Relaxed structures from a DFT study of interstitial H in amorphous In-Ga-Zn oxide (In:Ga:Zn = 2:1:3)

They can include metastable forms and reference structures, such as a clean host or a free molecule. Learned potentials proposed many of the starting structures, and made any amorphous part.

A periodic cell (Ga12HIn24O90Zn36, charge +1), relaxed in r2SCAN:
163
Lattice="12.6289 0 0 0 12.6289 0 0 0 12.6289" pbc="T T T"
O 4.583 0.988 0.114
O 8.3 2.702 0.124
Zn 4.32 5.481 0.371
O 10.273 4.879 0.503
Zn 11.815 11.909 0.54
O 5.562 4.073 0.703
O 0.22 6.925 0.693
O 0.614 3.647 0.833
O 7.586 7.234 0.789
O 8.724 10.383 0.763
O 0.692 0.528 0.9
Zn 11.839 8.679 1.044
In 6.646 11.268 1.142
Zn 8.994 1.342 1.226
Zn 8.82 5.84 1.543
Zn 1.452 2.197 1.832
In 1.399 5.54 1.795
O 2.034 10.191 1.779
In 11.402 3.653 1.874
Zn 4.508 0.987 2.006
O 4.681 6.308 2.131
Zn 1.744 12.077 2.122
In 5.958 7.863 2.178
O 6.191 2.028 2.308
O 11.005 11.698 2.334
O 8.13 12.567 2.334
Ga 6.163 3.912 2.432
Ga 9.291 11.076 2.403
O 6.842 9.669 2.511
O 10.018 2.283 2.704
O 2.798 1.138 2.84
O 5.396 12.018 2.799
O 7.805 4.652 2.877
O 11.735 8.791 2.926
O 9.558 6.846 2.984
Ga 2.449 8.894 3.04
O 2.507 4.165 3.074
O 12.337 5.11 3.092
O 0.064 2.383 3.207
Zn 11.447 6.798 3.231
O 2.098 7.075 3.193
O 4.244 9.053 3.443
In 11.508 0.737 3.482
O 0.639 12.095 3.723
In 6.771 0.742 3.931
Zn 8.984 3.367 3.995
O 5.087 4.088 3.973
In 3.736 5.781 3.958
O 9.132 10.306 4.031
Zn 12.493 10.319 3.974
Ga 4.801 10.753 3.985
Zn 3.759 2.629 4.113
O 6.566 7.578 4.165
Ga 7.597 9.223 4.261
In 0.911 3.859 4.523
In 8.248 6.238 4.513
Zn 10.483 8.652 4.643
O 1.502 9.287 4.588
In 2.091 0.356 4.938
O 4.979 1.36 5.071
O 7.596 2.467 5.074
O 6.168 10.14 5.149
O 3.476 11.43 5.075
O 11.707 6.946 5.221
O 9.586 4.686 5.325
O 10.881 0.488 5.419
O 2.232 2.376 5.438
O 8.785 8.136 5.398
Zn 4.963 8.371 5.445
In 1.073 7.373 5.454
Zn 6.113 3.774 5.625
O 1.988 5.467 5.573
O 11.467 10.027 5.642
O 7.817 12.399 5.576
Zn 9.96 11.364 5.686
O 4.484 6.453 5.865
O 12.101 3.385 5.953
O 7.085 5.375 6.042
Zn 11.305 5.208 6.06
In 2.09 10.255 6.444
Ga 8.072 1.345 6.507
H 4.382 11.468 6.526
Ga 11.332 1.843 6.614
O 1.104 12.105 6.566
O 3.797 9.122 6.759
Zn 8.615 4.635 7.041
In 6.97 10.885 6.977
In 4.785 1.382 7.149
Zn 6.25 6.779 7.065
O 9.615 1.991 7.234
In 3.469 5.161 7.218
O 9.081 10.497 7.2
Zn 1.569 2.449 7.307
O 4.986 3.582 7.266
O 1.062 8.451 7.272
Zn 8.852 8.453 7.345
O 4.887 11.716 7.35
Zn 11.886 9.322 7.423
O 6.824 8.623 7.488
O 6.793 1.138 7.837
O 11.778 5.625 7.915
O 8.84 6.473 7.921
O 12.518 1.669 8.089
O 3.029 1.423 8.223
O 1.94 4.125 8.254
Zn 3.101 8.442 8.402
In 0.605 12.216 8.623
O 8.14 3.805 8.662
O 10.621 8.346 8.658
O 2.26 10.804 8.664
O 5.843 6.007 8.8
Ga 10.466 6.518 8.798
O 2.882 6.591 8.831
O 11.796 10.698 8.861
In 0.88 5.893 9.015
Zn 9.456 11.018 9.006
Ga 4.027 11.075 8.973
Zn 9.056 2.201 9.069
O 7.182 10.956 9.092
In 6.135 3.866 9.278
Zn 6.483 9.105 9.369
Zn 7.754 6.308 9.533
Zn 3.106 2.82 9.568
O 4.524 9.366 9.603
O 9.238 0.311 9.773
Zn 12.497 2.884 9.785
In 6.831 0.19 9.91
Zn 4.313 6.059 10.092
O 4.732 12.318 10.099
O 4.283 4.111 10.281
O 6.54 2.154 10.416
O 10.561 2.678 10.421
O 9.98 5.814 10.442
O 0.196 7.442 10.434
O 12.424 0.262 10.521
In 11.567 9.285 10.476
O 0.135 4.705 10.62
O 7.435 7.985 10.638
Ga 10.724 0.855 10.806
O 1.617 2.368 10.765
O 9.634 10.232 10.787
O 7.325 4.973 10.973
In 9.144 4.038 11.403
Zn 4.466 8.912 11.565
Zn 1.338 0.715 11.684
O 4.818 6.982 11.73
Zn 1.576 3.983 11.779
In 11.55 6.131 11.802
O 2.567 8.791 11.846
Zn 6.656 6.476 11.907
Zn 1.619 7.198 11.852
Zn 8.93 11.699 11.854
O 2.474 11.759 11.873
Ga 4.305 12.037 11.861
In 8.718 8.686 12.119
O 7.17 12.501 12.084
O 10.672 8.074 12.206
O 12.508 10.186 12.402
O 10.297 0.365 12.538
In 6.275 2.264 12.457
O 2.461 5.531 12.531
Ga 1.748 10.211 12.539
O 5.07 10.488 12.577

A periodic cell (Ga12HIn24O90Zn36, charge +1), relaxed in HSE06:
163
Lattice="12.6289 0 0 0 12.6289 0 0 0 12.6289" pbc="T T T"
O 4.608 0.98 0.111
O 8.28 2.687 0.105
Zn 4.318 5.502 0.382
O 10.275 4.866 0.5
Zn 11.806 11.913 0.556
O 5.543 4.069 0.718
O 0.197 6.901 0.698
O 7.595 7.235 0.782
O 8.719 10.37 0.774
O 0.698 0.513 0.893
O 0.611 3.639 0.851
Zn 11.842 8.674 1.038
In 6.638 11.261 1.142
Zn 8.986 1.351 1.231
Zn 8.818 5.835 1.55
Zn 1.435 2.175 1.841
In 1.392 5.534 1.802
O 2.037 10.183 1.786
In 11.407 3.656 1.878
Zn 4.518 0.978 2.001
O 4.688 6.331 2.139
Zn 1.744 12.071 2.129
In 5.995 7.846 2.184
O 6.182 2.033 2.33
O 10.977 11.733 2.337
O 8.111 12.569 2.328
Ga 6.155 3.908 2.44
Ga 9.275 11.089 2.406
O 6.832 9.666 2.506
O 10.023 2.301 2.697
O 2.807 1.134 2.837
O 5.404 12.015 2.806
O 7.792 4.655 2.879
O 11.732 8.796 2.923
O 9.568 6.827 2.989
Ga 2.459 8.887 3.042
O 2.495 4.181 3.09
O 12.339 5.098 3.091
O 0.054 2.377 3.212
Zn 11.457 6.795 3.232
O 2.107 7.072 3.177
In 11.503 0.742 3.492
O 4.243 9.056 3.466
O 0.632 12.096 3.723
In 6.76 0.749 3.938
In 3.73 5.785 3.947
Zn 8.973 3.38 3.998
O 5.071 4.096 3.969
O 9.122 10.315 4.029
Zn 12.511 10.307 3.995
Ga 4.806 10.754 3.987
Zn 3.752 2.627 4.121
O 6.591 7.579 4.158
Ga 7.596 9.227 4.26
In 0.908 3.855 4.521
In 8.262 6.248 4.517
Zn 10.486 8.661 4.628
O 1.517 9.273 4.593
In 2.084 0.346 4.932
O 4.981 1.372 5.079
O 7.592 2.47 5.077
O 6.17 10.137 5.146
O 3.481 11.441 5.069
O 11.726 6.95 5.212
O 9.585 4.699 5.329
O 10.885 0.489 5.417
O 2.211 2.358 5.423
O 8.794 8.143 5.388
Zn 4.937 8.38 5.431
In 1.074 7.377 5.469
Zn 6.107 3.793 5.616
O 1.975 5.475 5.574
O 11.467 10.021 5.65
O 7.782 12.41 5.583
Zn 9.969 11.357 5.694
O 12.092 3.388 5.936
O 4.468 6.46 5.851
O 7.087 5.391 6.027
Zn 11.31 5.216 6.061
In 2.114 10.26 6.439
Ga 8.06 1.351 6.508
H 4.393 11.481 6.528
Ga 11.332 1.849 6.606
O 1.118 12.091 6.559
O 3.809 9.14 6.776
Zn 8.604 4.657 7.04
In 6.966 10.877 6.968
In 4.804 1.399 7.145
Zn 6.246 6.775 7.069
O 9.615 1.975 7.224
In 3.454 5.162 7.199
O 9.071 10.505 7.205
Zn 1.589 2.435 7.306
O 4.976 3.605 7.255
Zn 8.853 8.449 7.334
O 1.086 8.476 7.258
O 4.9 11.721 7.344
Zn 11.902 9.33 7.437
O 6.831 8.625 7.483
O 6.79 1.161 7.844
O 11.803 5.661 7.91
O 8.864 6.475 7.926
O 12.532 1.657 8.061
O 3.064 1.437 8.212
O 1.949 4.12 8.244
Zn 3.073 8.442 8.396
O 8.125 3.803 8.649
In 0.607 12.207 8.608
O 10.627 8.353 8.663
O 2.276 10.829 8.655
O 5.872 6.01 8.809
Ga 10.487 6.528 8.802
O 2.873 6.579 8.815
O 11.858 10.675 8.896
In 0.885 5.85 9.034
Zn 9.369 11.011 9.029
Ga 4.042 11.069 8.96
Zn 9.062 2.207 9.054
O 7.167 10.969 9.08
In 6.142 3.871 9.277
Zn 6.48 9.098 9.361
Zn 7.78 6.295 9.537
Zn 3.114 2.825 9.568
O 4.522 9.361 9.602
O 9.219 0.311 9.774
Zn 12.509 2.818 9.815
In 6.816 0.195 9.919
Zn 4.324 6.059 10.071
O 4.736 12.3 10.103
O 4.302 4.116 10.265
O 6.513 2.152 10.414
O 10.539 2.672 10.422
O 9.996 5.799 10.434
O 0.189 7.416 10.436
O 12.421 0.34 10.479
In 11.559 9.274 10.476
O 0.127 4.68 10.625
O 7.456 7.993 10.638
Ga 10.698 0.85 10.801
O 1.648 2.368 10.784
O 9.637 10.226 10.792
O 7.346 4.973 10.985
In 9.15 4.035 11.416
Zn 4.443 8.912 11.561
Zn 1.339 0.7 11.675
O 4.82 6.978 11.721
Zn 1.558 3.982 11.799
In 11.544 6.125 11.796
Zn 6.665 6.5 11.884
Zn 1.601 7.196 11.868
O 2.55 8.787 11.858
Zn 8.923 11.687 11.87
O 2.484 11.755 11.885
Ga 4.315 12.031 11.862
In 8.726 8.687 12.122
O 7.157 12.46 12.07
O 10.671 8.072 12.193
In 6.254 2.296 12.441
O 12.51 10.19 12.408
O 10.291 0.355 12.526
Ga 1.748 10.214 12.548
O 2.451 5.531 12.553
O 5.063 10.484 12.586

A periodic cell (Ga12HIn24O90Zn36, charge +1), relaxed in r2SCAN:
163
Lattice="12.6289 0 0 0 12.6289 0 0 0 12.6289" pbc="T T T"
O 4.609 1.065 0.1
O 8.342 2.7 0.107
O 10.3 4.891 0.511
Zn 4.23 5.505 0.488
Zn 11.782 11.904 0.508
O 5.747 4.266 0.582
O 0.22 6.954 0.707
O 0.587 3.662 0.812
O 7.596 7.205 0.804
O 8.651 10.356 0.786
O 0.628 0.548 0.86
Zn 11.817 8.714 1.062
In 6.647 11.331 1.082
Zn 9.043 1.347 1.21
Zn 8.939 5.914 1.593
O 1.939 10.161 1.674
Zn 1.394 2.197 1.797
In 1.401 5.505 1.773
In 11.395 3.678 1.915
Zn 4.465 1.085 1.987
Zn 1.684 12.044 2.034
In 6.003 7.848 2.175
O 6.088 2.209 2.285
O 4.954 6.058 2.257
O 10.93 11.752 2.282
O 8.104 12.614 2.302
Ga 6.112 4.159 2.44
Ga 9.234 11.1 2.424
O 6.719 9.809 2.622
O 2.733 1.114 2.743
O 10.015 2.294 2.72
O 5.387 12.092 2.7
Ga 2.438 8.803 2.834
O 7.852 4.704 2.869
O 9.749 6.857 3.037
O 2.24 7.004 3.011
O 11.812 8.854 2.951
O 4.267 8.966 2.998
O 2.554 4.161 3.075
O 12.379 5.111 3.109
O 0.068 2.397 3.234
Zn 11.665 6.873 3.308
In 11.511 0.732 3.463
Ga 5.089 10.506 3.623
O 0.642 12.09 3.697
In 6.674 0.823 3.85
Zn 8.949 3.386 3.992
O 9.138 10.28 4.041
Zn 3.761 2.728 4.124
O 5.11 4.115 4.066
In 3.786 5.838 4.054
O 6.78 7.559 4.058
Zn 12.623 10.295 4.094
H 2.724 10.529 4.326
Ga 7.638 9.19 4.377
In 0.955 3.937 4.532
In 8.373 6.235 4.505
O 1.682 9.313 4.479
O 3.415 11.229 4.516
Zn 10.541 8.65 4.626
In 2.148 0.462 4.764
O 4.757 1.213 5.026
O 7.527 2.478 5.046
O 6.074 10.037 5.199
O 9.693 4.679 5.322
O 11.99 7.006 5.27
O 10.95 0.441 5.423
O 2.234 2.437 5.422
O 7.737 12.427 5.426
O 8.882 8.121 5.478
O 2.133 5.574 5.572
Zn 6.106 3.792 5.702
In 1.365 7.578 5.7
O 11.517 9.993 5.703
Zn 10.011 11.325 5.721
O 12.173 3.419 5.989
O 7.198 5.315 5.986
O 4.643 6.482 5.951
Zn 11.405 5.299 6.054
Zn 5.091 8.45 6.081
Ga 8.042 1.33 6.433
O 1.416 12.201 6.525
Ga 11.339 1.869 6.566
In 2.804 10.709 6.602
O 3.28 8.744 6.679
In 6.81 11.158 6.947
Zn 8.707 4.605 7.028
In 4.671 1.288 7.135
O 9.596 1.96 7.148
Zn 6.445 6.598 7.145
O 8.927 10.569 7.153
Zn 1.546 2.533 7.283
O 4.975 3.511 7.291
In 3.551 5.272 7.35
Zn 8.775 8.517 7.381
O 6.65 8.574 7.416
O 4.654 11.581 7.369
Zn 11.914 9.203 7.454
O 6.727 0.885 7.708
O 0.852 7.991 7.697
O 12.504 1.648 8.048
O 11.581 5.514 7.987
O 8.654 6.487 7.999
O 1.913 4.222 8.221
O 2.955 1.457 8.254
O 8.065 3.694 8.532
O 10.49 8.355 8.648
Zn 2.689 8.558 8.636
In 0.603 12.214 8.554
O 5.752 5.944 8.823
Ga 10.321 6.521 8.816
O 2.279 10.738 8.755
O 11.854 10.655 8.792
In 0.783 6.07 8.906
Zn 9.067 2.184 9.008
O 2.88 6.64 9.002
Zn 9.293 10.999 8.987
O 7.096 10.953 9.066
Ga 4.078 11.083 9.122
In 6.107 3.839 9.272
Zn 6.419 9.104 9.312
Zn 3.051 2.877 9.565
O 4.483 9.338 9.618
O 9.224 0.312 9.709
Zn 12.468 3.013 9.694
Zn 7.634 6.379 9.68
In 6.833 0.189 9.929
Zn 4.291 6.062 10.222
O 4.725 12.398 10.161
O 10.569 2.674 10.348
O 4.272 4.093 10.325
O 6.565 2.148 10.399
O 12.411 0.184 10.472
O 9.917 5.861 10.499
O 0.123 7.529 10.482
In 11.524 9.328 10.464
O 0.114 4.813 10.568
O 7.365 8.066 10.611
Ga 10.733 0.84 10.727
O 1.523 2.41 10.724
O 9.598 10.248 10.757
O 7.359 4.895 10.926
In 9.207 4.025 11.403
Zn 1.272 0.748 11.636
Zn 4.522 8.871 11.595
Zn 1.504 4.034 11.727
O 2.578 8.807 11.736
In 11.53 6.196 11.807
Zn 1.588 7.229 11.841
O 4.908 6.955 11.865
Zn 8.957 11.684 11.879
O 2.45 11.809 11.876
Ga 4.276 12.095 11.911
In 8.647 8.66 12.09
O 7.212 12.522 12.053
Zn 6.616 6.033 12.224
O 10.611 8.111 12.264
O 12.477 10.201 12.348
Ga 1.723 10.214 12.436
O 10.298 0.383 12.471
In 6.309 2.329 12.455
O 2.446 5.546 12.507
O 5.056 10.524 12.557

A periodic cell (Ga12HIn24O90Zn36, charge +1), relaxed in HSE06:
163
Lattice="12.6289 0 0 0 12.6289 0 0 0 12.6289" pbc="T T T"
O 4.63 1.06 0.107
O 8.324 2.686 0.094
O 10.3 4.883 0.515
Zn 4.229 5.539 0.501
Zn 11.778 11.911 0.514
O 5.738 4.272 0.592
O 0.2 6.93 0.707
O 0.642 0.532 0.848
O 0.582 3.652 0.823
O 7.592 7.21 0.803
O 8.646 10.349 0.794
Zn 11.819 8.707 1.052
In 6.644 11.329 1.088
Zn 9.038 1.351 1.213
Zn 8.931 5.916 1.602
O 1.942 10.152 1.673
Zn 1.381 2.174 1.802
In 1.393 5.493 1.774
In 11.4 3.676 1.914
Zn 4.473 1.069 1.99
Zn 1.686 12.034 2.039
In 6.023 7.85 2.196
O 6.072 2.219 2.308
O 4.967 6.073 2.268
O 10.902 11.783 2.275
O 8.088 12.617 2.3
Ga 6.103 4.165 2.448
Ga 9.218 11.109 2.428
O 6.723 9.813 2.625
O 10.018 2.313 2.713
O 5.397 12.089 2.715
O 2.739 1.104 2.755
Ga 2.46 8.796 2.824
O 7.837 4.715 2.875
O 11.797 8.849 2.944
O 9.746 6.846 3.045
O 2.269 6.995 2.964
O 4.282 8.973 2.994
O 2.538 4.161 3.081
O 12.38 5.096 3.104
O 0.056 2.38 3.23
Zn 11.661 6.86 3.303
In 11.497 0.732 3.466
Ga 5.098 10.506 3.629
O 0.624 12.079 3.688
In 6.667 0.838 3.858
Zn 8.942 3.405 3.994
In 3.772 5.835 4.043
O 9.136 10.295 4.044
Zn 3.754 2.719 4.133
O 5.086 4.124 4.062
O 6.796 7.577 4.065
Zn 0.008 10.269 4.096
H 2.726 10.508 4.346
Ga 7.645 9.205 4.389
In 0.948 3.921 4.522
In 8.375 6.251 4.511
O 1.691 9.277 4.462
O 3.401 11.22 4.522
Zn 10.547 8.65 4.622
In 2.11 0.449 4.754
O 4.779 1.232 5.037
O 7.528 2.49 5.051
O 6.082 10.049 5.206
O 9.681 4.698 5.327
O 11.994 7.004 5.258
O 10.962 0.438 5.418
O 2.213 2.414 5.405
O 7.713 12.453 5.433
O 8.887 8.132 5.475
O 2.118 5.58 5.551
Zn 6.102 3.812 5.69
In 1.352 7.576 5.695
O 11.528 9.981 5.709
Zn 10.031 11.312 5.736
O 12.157 3.417 5.959
O 7.188 5.34 5.972
O 4.612 6.487 5.95
Zn 11.401 5.299 6.057
Zn 5.091 8.461 6.087
Ga 8.034 1.351 6.439
O 1.424 12.2 6.524
Ga 11.346 1.866 6.559
In 2.842 10.751 6.62
O 3.286 8.788 6.674
In 6.815 11.187 6.944
Zn 8.684 4.637 7.031
In 4.696 1.312 7.128
O 9.608 1.93 7.145
Zn 6.409 6.584 7.151
O 8.915 10.576 7.158
Zn 1.568 2.507 7.282
O 4.963 3.541 7.281
In 3.516 5.256 7.315
Zn 8.768 8.507 7.377
O 6.648 8.554 7.419
O 4.676 11.593 7.38
Zn 11.927 9.192 7.467
O 6.726 0.897 7.714
O 0.87 7.973 7.686
O 12.518 1.638 8.027
O 11.6 5.537 7.985
O 8.677 6.478 8.009
O 2.996 1.467 8.241
O 1.905 4.215 8.205
O 8.026 3.652 8.482
In 0.601 12.203 8.546
Zn 2.711 8.545 8.604
O 10.492 8.355 8.653
O 2.297 10.774 8.749
Ga 10.337 6.524 8.823
O 11.912 10.626 8.814
O 5.799 5.946 8.854
In 0.791 6.066 8.909
Zn 9.081 2.191 8.995
O 2.888 6.62 8.971
Zn 9.234 10.999 9.007
O 7.082 10.969 9.058
Ga 4.091 11.089 9.127
In 6.113 3.844 9.273
Zn 6.418 9.105 9.308
Zn 3.054 2.88 9.563
O 4.481 9.343 9.621
O 9.212 0.315 9.716
Zn 12.476 2.999 9.705
Zn 7.65 6.384 9.689
In 6.825 0.197 9.945
Zn 4.303 6.055 10.2
O 4.734 12.389 10.176
O 10.558 2.673 10.35
O 4.286 4.091 10.31
O 12.406 0.216 10.442
O 6.54 2.149 10.406
O 9.94 5.837 10.494
O 0.116 7.522 10.482
In 11.519 9.322 10.464
O 0.121 4.816 10.566
O 7.388 8.081 10.612
Ga 10.721 0.837 10.721
O 1.535 2.412 10.729
O 9.605 10.244 10.76
O 7.388 4.891 10.937
In 9.216 4.021 11.428
Zn 1.273 0.733 11.62
Zn 4.505 8.874 11.599
Zn 1.49 4.034 11.739
In 11.527 6.195 11.8
O 2.567 8.8 11.757
O 4.907 6.951 11.852
Zn 1.574 7.225 11.855
Zn 8.956 11.676 11.889
O 2.462 11.803 11.879
Ga 4.285 12.092 11.92
O 7.205 12.485 12.045
In 8.65 8.664 12.097
Zn 6.612 6.035 12.219
O 10.603 8.106 12.253
O 12.479 10.201 12.347
In 6.29 2.36 12.446
Ga 1.722 10.217 12.439
O 10.296 0.38 12.459
O 2.441 5.542 12.527
O 5.055 10.525 12.573

A periodic cell (Ga12HIn24O90Zn36, charge +1), relaxed in r2SCAN:
163
Lattice="12.6289 0 0 0 12.6289 0 0 0 12.6289" pbc="T T T"
O 8.273 2.68 0.113
Zn 4.293 5.499 0.411
O 10.276 4.888 0.51
Zn 11.78 11.925 0.548
O 5.617 4.143 0.633
O 0.218 6.963 0.73
O 0.592 3.707 0.843
O 7.612 7.274 0.807
O 8.694 10.39 0.806
O 0.654 0.544 0.892
Zn 11.832 8.721 1.108
In 6.66 11.288 1.073
Zn 9.063 1.366 1.203
Zn 8.894 5.917 1.576
Zn 4.435 0.887 1.806
Zn 1.369 2.209 1.787
In 1.446 5.572 1.802
O 1.936 10.168 1.764
In 11.401 3.728 1.937
Zn 1.661 12.041 2.115
O 4.95 6.065 2.224
In 5.991 7.853 2.185
O 8.089 0.024 2.296
O 10.947 11.805 2.332
Ga 6.085 4.223 2.434
Ga 9.244 11.158 2.449
O 5.812 2.22 2.469
O 6.72 9.798 2.625
O 2.784 1.212 2.724
O 10.041 2.308 2.708
O 5.403 12.062 2.669
O 7.845 4.677 2.845
O 9.757 6.806 3.021
Ga 2.455 8.915 3.048
O 11.819 8.886 3.001
O 2.579 4.191 3.087
O 12.413 5.149 3.12
O 2.212 7.07 3.135
O 4.286 8.924 3.076
O 0.095 2.449 3.265
Zn 11.653 6.89 3.336
In 11.566 0.771 3.521
Zn 3.97 2.724 3.604
Ga 5.031 10.518 3.691
In 6.62 0.805 3.842
O 0.701 12.172 3.788
Zn 8.916 3.349 3.973
O 6.818 7.51 4.036
O 9.132 10.301 4.045
O 5.12 4.207 4.093
In 3.803 5.89 4.071
Zn 0.016 10.37 4.154
Ga 7.644 9.166 4.344
In 0.961 3.983 4.531
In 8.403 6.203 4.518
O 3.509 11.247 4.492
Zn 10.546 8.694 4.622
O 1.597 9.294 4.671
In 2.447 0.421 4.766
O 7.484 2.449 5.033
O 4.566 1.324 5.081
O 6.107 9.969 5.207
O 9.707 4.611 5.31
O 11.941 6.949 5.303
O 10.865 0.465 5.436
O 7.643 12.408 5.422
O 8.901 8.113 5.454
O 2.194 2.476 5.551
O 2.147 5.527 5.609
Zn 6.062 3.765 5.712
In 1.308 7.488 5.719
O 11.51 10.015 5.732
Zn 9.999 11.322 5.723
H 3.108 2.724 5.765
O 12.223 3.37 6.032
O 7.226 5.249 5.997
O 4.681 6.45 5.972
Zn 11.393 5.241 6.087
Zn 5.108 8.431 6.109
In 2.698 10.545 6.308
Ga 8.007 1.299 6.418
O 1.509 12.23 6.507
Ga 11.28 1.861 6.6
O 3.305 8.651 6.707
In 6.797 11.082 6.946
Zn 8.73 4.527 7.029
Zn 6.474 6.565 7.125
O 8.925 10.562 7.145
In 4.646 1.179 7.224
O 9.521 2.021 7.15
O 4.931 3.467 7.3
O 4.658 11.542 7.285
Zn 1.377 2.561 7.414
In 3.56 5.295 7.379
O 6.685 8.529 7.442
Zn 8.794 8.498 7.362
Zn 11.913 9.195 7.469
O 6.722 0.887 7.731
O 0.816 7.945 7.708
O 8.708 6.463 7.944
O 11.592 5.465 8.017
O 12.407 1.602 8.096
O 2.887 1.471 8.277
O 1.919 4.235 8.265
In 0.665 12.175 8.51
O 8.115 3.78 8.648
Zn 2.642 8.562 8.612
O 2.264 10.64 8.646
O 10.489 8.353 8.661
O 5.758 5.911 8.809
Ga 10.35 6.518 8.815
O 11.867 10.651 8.802
In 0.782 6.06 8.941
Zn 9.008 2.165 9.043
O 2.872 6.645 9.02
Ga 4.05 11.009 8.982
Zn 9.305 10.974 8.981
O 7.117 10.885 9.07
In 6.089 3.814 9.241
Zn 6.433 9.03 9.343
Zn 3.026 2.884 9.59
Zn 7.723 6.24 9.607
O 4.503 9.312 9.598
O 9.24 0.288 9.697
Zn 12.417 3.019 9.797
In 6.818 0.12 9.916
O 4.695 12.336 10.048
Zn 4.285 6.041 10.207
O 6.596 2.11 10.327
O 10.537 2.656 10.384
O 4.287 4.066 10.352
O 12.443 0.159 10.464
O 9.895 5.859 10.497
O 0.113 7.525 10.499
In 11.557 9.342 10.484
O 0.102 4.824 10.613
O 7.407 7.956 10.638
Ga 10.761 0.811 10.702
O 1.5 2.427 10.768
O 9.61 10.242 10.765
O 7.297 4.906 11.007
In 9.161 4.024 11.424
Zn 1.277 0.732 11.645
Zn 4.453 8.913 11.562
O 2.531 8.84 11.749
Zn 1.511 4.06 11.766
In 11.511 6.2 11.83
O 4.852 7.004 11.822
Ga 4.278 12.052 11.807
Zn 1.579 7.243 11.86
Zn 8.97 11.702 11.873
O 2.452 11.801 11.898
Zn 6.674 6.412 11.975
O 7.198 12.462 12.019
In 8.694 8.701 12.099
In 6.249 2.393 12.342
O 10.637 8.122 12.287
O 12.474 10.218 12.406
O 10.313 0.391 12.463
O 2.463 5.577 12.525
Ga 1.719 10.229 12.524
O 5.054 10.521 12.534
O 4.617 1.049 12.59

A periodic cell (Ga12HIn24O90Zn36, charge +1), relaxed in HSE06:
163
Lattice="12.6289 0 0 0 12.6289 0 0 0 12.6289" pbc="T T T"
O 8.241 2.657 0.071
Zn 4.293 5.539 0.43
O 10.275 4.879 0.509
Zn 11.79 11.935 0.546
O 5.544 4.111 0.681
O 0.196 6.94 0.738
O 7.606 7.291 0.811
O 8.708 10.372 0.807
O 0.665 0.539 0.88
O 0.589 3.706 0.861
Zn 11.845 8.722 1.098
In 6.668 11.266 1.063
Zn 9.079 1.378 1.168
Zn 8.876 5.915 1.577
Zn 4.472 0.901 1.825
Zn 1.365 2.195 1.796
In 1.438 5.562 1.815
O 1.932 10.168 1.771
In 11.404 3.729 1.937
Zn 1.676 12.049 2.119
O 4.961 6.087 2.24
In 6.008 7.86 2.212
O 8.118 0.019 2.259
O 10.942 11.829 2.32
Ga 9.26 11.144 2.437
Ga 6.067 4.227 2.455
O 5.798 2.224 2.551
O 6.74 9.798 2.623
O 2.792 1.189 2.714
O 10.03 2.332 2.692
O 5.453 12.071 2.685
O 7.821 4.689 2.845
O 9.736 6.789 3.026
Ga 2.479 8.914 3.042
O 11.806 8.881 2.996
O 2.561 4.183 3.112
O 12.409 5.14 3.122
O 2.239 7.068 3.104
O 4.304 8.953 3.068
O 0.071 2.439 3.249
Zn 11.631 6.88 3.311
In 11.559 0.769 3.52
Zn 3.972 2.716 3.634
Ga 5.043 10.539 3.699
In 6.74 0.799 3.772
O 0.688 12.166 3.783
Zn 8.912 3.382 3.974
O 9.139 10.323 4.045
O 5.098 4.229 4.098
In 3.78 5.884 4.068
O 6.812 7.54 4.065
Zn 0.033 10.349 4.154
Ga 7.658 9.191 4.348
In 0.938 3.963 4.53
In 8.385 6.224 4.524
O 3.517 11.26 4.497
Zn 10.574 8.678 4.654
O 1.617 9.274 4.663
In 2.408 0.405 4.765
O 7.476 2.454 5.024
O 4.406 1.386 5.156
O 6.122 9.992 5.208
O 9.676 4.646 5.312
O 11.922 6.971 5.282
O 10.866 0.473 5.425
O 8.905 8.127 5.444
O 7.623 12.434 5.414
O 2.088 2.442 5.564
O 2.106 5.539 5.595
H 3.047 2.555 5.687
Zn 6.047 3.781 5.708
In 1.28 7.492 5.706
O 11.53 10.014 5.743
Zn 10.021 11.313 5.729
O 12.155 3.394 5.984
O 7.208 5.268 5.995
O 4.641 6.435 5.98
Zn 11.374 5.261 6.083
Zn 5.128 8.428 6.087
In 2.737 10.56 6.315
Ga 7.987 1.318 6.415
O 1.512 12.202 6.516
Ga 11.274 1.873 6.587
O 3.339 8.681 6.7
In 6.795 11.109 6.937
Zn 8.709 4.566 7.037
O 9.514 2.006 7.14
Zn 6.427 6.543 7.146
O 8.911 10.572 7.138
In 4.64 1.19 7.243
O 4.933 3.502 7.321
In 3.499 5.262 7.333
O 4.669 11.554 7.297
Zn 1.408 2.515 7.443
O 6.683 8.505 7.435
Zn 8.78 8.489 7.352
Zn 11.932 9.193 7.486
O 6.707 0.897 7.721
O 0.84 7.932 7.694
O 11.615 5.501 8.01
O 8.733 6.462 7.95
O 12.409 1.598 8.066
O 2.914 1.468 8.312
O 1.905 4.22 8.27
In 0.671 12.155 8.501
O 8.111 3.78 8.65
Zn 2.676 8.547 8.581
O 2.284 10.645 8.648
O 10.496 8.36 8.66
Ga 10.367 6.53 8.818
O 11.917 10.628 8.828
O 5.831 5.919 8.867
In 0.791 6.064 8.946
Zn 9.022 2.167 9.029
O 2.886 6.615 8.985
O 7.107 10.893 9.048
Ga 4.061 11.005 8.988
Zn 9.261 10.969 8.987
In 6.094 3.815 9.216
Zn 6.437 9.02 9.33
Zn 3.032 2.894 9.615
Zn 7.758 6.213 9.624
O 4.512 9.309 9.605
O 9.241 0.286 9.69
Zn 12.424 3.02 9.811
In 6.812 0.11 9.929
O 4.706 12.314 10.067
Zn 4.304 6.027 10.182
O 6.568 2.099 10.298
O 12.454 0.189 10.429
O 10.536 2.653 10.385
O 4.323 4.054 10.364
O 9.909 5.845 10.489
O 0.111 7.521 10.501
In 11.561 9.334 10.484
O 0.102 4.836 10.614
O 7.431 7.963 10.642
Ga 10.762 0.805 10.68
O 1.505 2.442 10.785
O 9.623 10.223 10.756
O 7.317 4.898 11.062
In 9.172 4.019 11.44
Zn 1.282 0.725 11.632
Zn 4.435 8.914 11.566
Zn 1.489 4.073 11.787
In 11.506 6.201 11.826
O 4.847 6.999 11.808
O 2.521 8.837 11.777
Ga 4.298 12.052 11.825
Zn 1.564 7.245 11.885
Zn 8.992 11.68 11.871
O 2.472 11.806 11.916
Zn 6.68 6.458 11.951
O 7.21 12.373 11.986
In 8.707 8.698 12.102
In 6.212 2.48 12.275
O 10.64 8.117 12.278
O 10.322 0.385 12.437
O 12.483 10.22 12.402
Ga 1.726 10.24 12.533
O 4.686 1.035 12.608
O 2.454 5.582 12.555
O 5.046 10.515 12.559
